Relaxed crystal structures

La2GeI2 (Pnma), relaxed in r2SCAN+rVV10:
{"group": "Pnma", "cell": {"a": 12.592, "b": 4.3, "c": 12.423}, "sites": [["La", "4c", 0.9932, 0.25, 0.3504], ["La", "4c", 0.2838, 0.25, 0.4888], ["Ge", "4c", 0.8719, 0.25, 0.5581], ["I", "4c", 0.0392, 0.25, 0.8685], ["I", "4c", 0.228, 0.25, 0.2013]]}

La2GeI2 (Pmmn), relaxed in r2SCAN+rVV10:
{"group": "Pmmn", "origin": 2, "cell": {"a": 4.447, "b": 6.393, "c": 13.218}, "sites": [["La", "2b", 0.25, 0.75, 0.0711], ["La", "2b", 0.25, 0.75, 0.752], ["Ge", "2a", 0.25, 0.25, 0.0886], ["I", "2a", 0.25, 0.25, 0.7353], ["I", "2a", 0.25, 0.25, 0.4213]]}

La2GeI2 (P-4m2), relaxed in r2SCAN+rVV10:
{"group": "P-4m2", "cell": {"a": 4.42, "c": 8.921}, "sites": [["Ge", "1a", 0, 0, 0], ["La", "2g", 0, 0.5, 0.2115], ["I", "2g", 0, 0.5, 0.6308]]}

La2GeI2 (P63/mmc), relaxed in r2SCAN+rVV10:
{"group": "P6_3/mmc", "cell": {"a": 4.423, "c": 22.281}, "sites": [["La", "4e", 0, 0, 0.17], ["Ge", "2c", "1/3", "2/3", 0.25], ["I", "4f", "1/3", "2/3", 0.5756]]}

La2GeI2 (Pmc21), relaxed in r2SCAN+rVV10:
{"group": "Pmc2_1", "cell": {"a": 4.128, "b": 10.806, "c": 7.841}, "sites": [["La", "2a", 0, 0.9817, 0], ["La", "2a", 0, 0.3288, 0.1875], ["Ge", "2b", 0.5, 0.1273, 0.2362], ["I", "2a", 0, 0.2369, 0.7808], ["I", "2b", 0.5, 0.4724, 0.4712]]}
